Relaxed structures from a DFT study of a free-standing (001) film of 4 cation layers cut from polar orthorhombic (Pca21) Hf0.5Zr0.5O2; polar axis c, Hf and Zr in alternate planes, with 2 × (O replaced by 2 F) on each face per 26 Å² cell, faces named by its polarization as cut

They can include metastable forms, forms that only their symmetry keeps from distorting, and reference structures, such as a clean host or a free molecule. Many lattices were held, and may come from another functional. Learned potentials proposed many of the starting structures, and made any amorphous part.

A film (8 F, 4 Hf, 12 O and 4 Zr atoms), relaxed in r2SCAN+rVV10:
28
Lattice="5.0381 0 0 -0.0016 5.2489 0 0 0 24.4" pbc="T T F"
F 2.27 0.705 6.988
F 2.755 3.359 6.982
F 4.874 0.244 7.519
F 0.194 2.885 7.518
Zr 3.576 1.799 8.212
Hf 1.465 4.424 8.222
O 2.274 2.844 9.348
O 2.764 0.214 9.364
O 4.727 1.698 9.925
O 0.298 4.328 9.915
Hf 3.978 0.07 11.035
Zr 1.072 2.69 11.031
O 2.515 1.435 11.974
O 2.546 4.079 11.971
O 0.028 1.267 12.429
O 5.033 3.912 12.426
Hf 1.459 0.027 13.364
Zr 3.591 2.656 13.369
O 2.818 1.019 14.485
O 2.208 3.648 14.474
O 0.244 5.132 15.036
O 4.795 2.501 15.051
Hf 3.986 0.922 16.177
Zr 1.057 3.547 16.188
F 2.715 2.462 16.88
F 2.353 5.103 16.882
F 0.236 1.987 17.418
F 4.788 4.641 17.412
